Relaxed surfaces of Rb2HgSnTe4 (I-42m)

Miller indices refer to the conventional cell with roughly a = 8.8 Å, c = 7.4 Å. A slab's termination, or an adsorbate's site, needn't be the most stable one. Unless it was free, the lattice is the bulk crystal's, which may come from another functional.

A (100) slab (2 Hg, 4 Rb, 2 Sn and 8 Te atoms), relaxed in r2SCAN+rVV10:
16
Lattice="7.4183 0 0 0 8.7892 0 0 0 23.3288" pbc="T T F"
Te 1.969 1.524 7.902
Te 5.449 7.265 7.902
Hg 0 0 9.288
Sn 3.709 0 9.412
Rb 0 4.395 9.502
Rb 3.709 4.395 9.643
Te 5.492 1.513 10.923
Te 1.927 7.276 10.923
Te 1.783 2.882 12.405
Te 5.636 5.908 12.405
Rb 0 0 13.686
Rb 3.709 0 13.827
Sn 0 4.395 13.917
Hg 3.709 4.395 14.041
Te 5.678 2.871 15.427
Te 1.74 5.919 15.427

A (100) slab with CO added as an adsorbate (1 C, 2 Hg, 1 O, 4 Rb, 2 Sn and 8 Te atoms), relaxed in r2SCAN+rVV10 with the first 8 atoms held:
18
Lattice="7.4183 0 0 0 8.7892 0 0 0 23.3288" pbc="T T F"
Te 1.969 1.524 6.652
Te 5.449 7.265 6.652
Hg 0 0 8.038
Sn 3.709 0 8.162
Rb 0 4.395 8.252
Rb 3.709 4.395 8.393
Te 5.492 1.513 9.673
Te 1.927 7.276 9.673
Te 1.78 2.889 11.138
Te 5.641 5.91 11.164
Rb 0.03 0.008 12.471
Rb 3.694 8.785 12.566
Sn -0.001 4.385 12.667
Hg 3.708 4.397 12.76
Te 5.67 2.86 14.176
Te 1.743 5.891 14.188
C 1.908 1.525 14.931
O 1.952 2.148 15.865
